Relaxed crystal structures

ScZr2Si2 (P4/mbm), relaxed in r2SCAN:
{"group": "P4/mbm", "cell": {"a": 7.08, "c": 3.751}, "sites": [["Sc", "2a", 0, 0, 0], ["Zr", "4h", 0.1708, 0.6708, 0.5], ["Si", "4g", 0.3765, 0.8765, 0]]}

Sc10Ga3Sb3 (Amm2), relaxed in r2SCAN:
{"group": "Amm2", "cell": {"a": 6.004, "b": 14.228, "c": 8.204}, "sites": [["Sc", "2a", 0, 0, 0.238], ["Sc", "4d", 0, 0.1245, 0.8935], ["Sc", "2b", 0.5, 0, 0.7583], ["Sc", "4e", 0.5, 0.3856, 0.6306], ["Sc", "8f", 0.246, 0.3336, -0.0028], ["Sb", "2a", 0, 0, 0.6152], ["Ga", "4d", 0, 0.302, 0.7004], ["Ga", "2b", 0.5, 0, 0.4011], ["Sb", "4e", 0.5, 0.1963, 0.8052]]}

ScNiBN (P4/nmm), relaxed in r2SCAN:
{"group": "P4/nmm", "origin": 2, "cell": {"a": 3.314, "c": 7.307}, "sites": [["Sc", "2c", 0.25, 0.25, 0.3407], ["Ni", "2a", 0.75, 0.25, 0], ["B", "2c", 0.25, 0.25, 0.8313], ["N", "2c", 0.25, 0.25, 0.6338]]}

Sc2MgCu3 (P-3m1), relaxed in r2SCAN:
{"group": "P-3m1", "cell": {"a": 4.518, "c": 11.095}, "sites": [["Sc", "1a", 0, 0, 0], ["Sc", "1b", 0, 0, 0.5], ["Sc", "2d", "1/3", "2/3", 0.1736], ["Mg", "2d", "1/3", "2/3", 0.6664], ["Cu", "2c", 0, 0, 0.2505], ["Cu", "2d", "1/3", "2/3", 0.4209], ["Cu", "2d", "1/3", "2/3", 0.9214]]}

Sc10Ga3Sb3 (Pmm2), relaxed in r2SCAN:
{"group": "Pmm2", "cell": {"a": 6.004, "b": 14.219, "c": 8.207}, "sites": [["Sc", "1a", 0, 0, 0.238], ["Sc", "1b", 0, 0.5, 0.7361], ["Sc", "2g", 0, 0.1158, 0.8843], ["Sc", "2g", 0, 0.3757, 0.3748], ["Sc", "1c", 0.5, 0, 0.762], ["Sc", "1d", 0.5, 0.5, 0.2561], ["Sc", "2h", 0.5, 0.3828, 0.6324], ["Sc", "2h", 0.5, 0.1213, 0.1043], ["Sc", "4i", 0.2538, 0.3275, -0.0021], ["Sc", "4i", 0.2454, 0.1605, 0.504], ["Ga", "1a", 0, 0, 0.609], ["Sb", "1b", 0, 0.5, 0.1022], ["Sb", "2g", 0, 0.3017, 0.695], ["Ga", "2g", 0, 0.1959, 0.1979], ["Sb", "1c", 0.5, 0, 0.384], ["Ga", "1d", 0.5, 0.5, 0.9005], ["Ga", "2h", 0.5, 0.1967, 0.7975], ["Sb", "2h", 0.5, 0.3016, 0.3085]]}

Sc2MgCu3 (P4/mmm), relaxed in r2SCAN:
{"group": "P4/mmm", "cell": {"a": 3.203, "c": 9.628}, "sites": [["Mg", "1a", 0, 0, 0], ["Sc", "2g", 0, 0, 0.3305], ["Cu", "2h", 0.5, 0.5, 0.1643], ["Cu", "1d", 0.5, 0.5, 0.5]]}
